Relaxed structures: Fm-3m Au(100) on I4mm BaSrTi2O6(110) [perovskite (100)]

4 cells of Au(100) on 1 of BaSrTi2O6(110), with [01-1] along [1-11]; the film is strained by −3.6% and −4.1% in the plane and +5.7% along its normal. The learned potential PET-MAD placed the film on the substrate, for up to three pairs of terminations. DFT then relaxed up to 6 Å on each side of the interface, with the rest of the substrate held and the rest of the film rigid, and the same atoms of each slab alone.

The interface (Au24Ba5O30Sr5Ti10), relaxed in r2SCAN+rVV10:
74
Lattice="5.5915 0 0 -0.0288 5.5914 0 0 0 44.8" pbc="T T F"
O 2.719 0.034 6.88
Ba 2.768 2.816 6.869
O 5.54 2.867 6.88
Sr 0 0.008 7.155
Ti 2.793 0.007 8.777
O 4.146 1.434 8.789
O 1.347 1.451 8.805
Ti -0.013 2.805 8.777
O 1.335 4.23 8.821
O 4.117 4.235 8.802
Ba 5.572 0.024 10.834
O 2.752 0.059 10.807
Sr 2.778 2.807 10.83
O 5.513 2.838 10.807
O 1.331 1.457 12.764
O 4.134 1.45 12.758
Ti -0.013 2.795 12.764
O 1.324 4.246 12.768
O 4.112 4.253 12.764
Ti 2.768 5.59 12.764
O 2.739 0.049 14.735
Sr 5.584 0.007 14.735
Ba 2.758 2.819 14.735
O 5.528 2.852 14.735
O 1.331 1.457 16.707
O 4.134 1.45 16.712
Ti -0.013 2.795 16.707
O 1.324 4.246 16.702
O 4.112 4.253 16.707
Ti 2.768 5.59 16.707
Ba 5.568 0.024 18.679
O 2.747 0.056 18.679
Sr 2.774 2.803 18.679
O 5.521 2.845 18.679
O 1.337 1.483 20.641
O 4.146 1.476 20.64
Ti 5.558 2.754 20.632
O 4.112 4.271 20.647
Ti 2.746 5.549 20.633
O 1.336 4.27 20.652
O 2.75 0.065 22.621
Ba 2.746 2.805 22.646
O 5.533 2.883 22.622
Sr 5.533 5.572 22.7
O 1.307 1.475 24.52
O 4.169 1.478 24.53
Ti 5.547 2.719 24.512
O 1.336 4.301 24.531
O 4.122 4.309 24.523
Ti 2.739 5.522 24.512
Au 1.35 1.279 27.058
Au 4.134 1.279 27.058
Au 1.328 4.074 27.054
Au 4.135 4.074 27.055
Au 2.735 2.71 29.201
Au 5.531 2.707 29.175
Au 2.72 5.502 29.175
Au 5.516 5.505 29.202
Au 4.138 1.322 31.349
Au 1.328 4.118 31.349
Au 1.342 1.323 31.352
Au 4.123 4.118 31.352
Au 2.732 2.723 33.498
Au 5.527 2.723 33.498
Au 2.717 5.518 33.498
Au 5.513 5.518 33.498
Au 1.337 1.317 35.686
Au 4.133 1.317 35.686
Au 1.323 4.113 35.686
Au 4.118 4.113 35.686
Au 2.729 2.716 37.878
Au 5.525 2.716 37.878
Au 2.715 5.512 37.878
Au 5.511 5.512 37.878

The strained slab of Fm-3m Au(100) alone (Au24), relaxed in r2SCAN+rVV10:
24
Lattice="5.5915 0 0 -0.0288 5.5914 0 0 0 24" pbc="T T F"
Au 1.339 1.331 6.608
Au 4.134 1.331 6.608
Au 1.324 4.127 6.608
Au 4.12 4.127 6.608
Au 2.728 2.729 8.758
Au 5.524 2.729 8.758
Au 2.714 5.525 8.758
Au 5.51 5.525 8.758
Au 1.337 1.331 10.921
Au 4.133 1.331 10.921
Au 1.323 4.127 10.921
Au 4.118 4.127 10.921
Au 2.728 2.729 13.085
Au 5.523 2.729 13.085
Au 2.713 5.525 13.085
Au 5.509 5.525 13.085
Au 1.333 1.323 15.274
Au 4.129 1.323 15.274
Au 1.319 4.119 15.274
Au 4.114 4.119 15.274
Au 2.726 2.723 17.466
Au 5.521 2.723 17.466
Au 2.711 5.519 17.466
Au 5.507 5.519 17.466

The interface (Au24Ba5O30Sr5Ti10), relaxed in r2SCAN+rVV10:
74
Lattice="5.5915 0 0 -0.0288 5.5914 0 0 0 44.8" pbc="T T F"
O 4.052 1.434 6.544
O 1.266 4.208 6.538
O 1.283 1.476 6.55
O 4.03 4.243 6.556
Ti 2.86 0.03 6.657
Ti 0.057 2.826 6.654
Sr 2.8 2.828 8.378
O 2.732 0.042 8.515
Ba 5.584 0.033 8.457
O 5.501 2.837 8.514
Ti 2.846 0.019 10.508
O 1.296 1.448 10.498
O 4.104 1.436 10.481
Ti 0.034 2.813 10.507
O 1.292 4.233 10.496
O 4.089 4.256 10.487
O 2.739 0.049 12.453
Sr 5.584 0.007 12.453
Ba 2.758 2.819 12.453
O 5.528 2.852 12.453
O 1.331 1.457 14.425
O 4.134 1.45 14.43
Ti -0.013 2.795 14.425
O 1.324 4.246 14.419
O 4.112 4.253 14.425
Ti 2.768 5.59 14.425
Ba 5.568 0.024 16.396
O 2.747 0.056 16.396
Sr 2.774 2.803 16.396
O 5.521 2.845 16.396
O 1.331 1.457 18.368
O 4.134 1.45 18.363
Ti -0.013 2.795 18.368
O 1.324 4.246 18.373
O 4.112 4.253 18.368
Ti 2.768 5.59 18.368
O 2.738 0.044 20.315
Sr 5.579 0.014 20.333
Ba 2.755 2.823 20.32
O 5.534 2.851 20.315
O 1.342 1.442 22.326
O 4.148 1.435 22.309
O 1.333 4.235 22.331
O 4.129 4.243 22.32
Ti 2.785 0.02 22.369
Ti 5.564 2.813 22.369
Sr 2.771 2.816 24.075
Ba 5.569 0.028 24.285
O 2.763 0.059 24.251
O 5.506 2.832 24.25
Au 1.39 1.455 27.303
Au 4.174 1.453 27.303
Au 1.375 4.239 27.303
Au 4.159 4.237 27.307
Au 2.787 0.051 29.469
Au 5.583 0.051 29.454
Au 2.773 2.847 29.478
Au 5.569 2.846 29.469
Au 1.379 1.448 31.628
Au 4.177 1.448 31.629
Au 1.365 4.246 31.628
Au 4.163 4.246 31.628
Au 2.784 0.051 33.791
Au 5.58 0.051 33.791
Au 2.77 2.846 33.791
Au 5.566 2.846 33.791
Au 1.375 1.441 35.98
Au 4.171 1.441 35.98
Au 1.361 4.237 35.98
Au 4.157 4.237 35.98
Au 2.782 0.044 38.172
Au 5.578 0.044 38.172
Au 2.768 2.84 38.172
Au 5.564 2.84 38.172
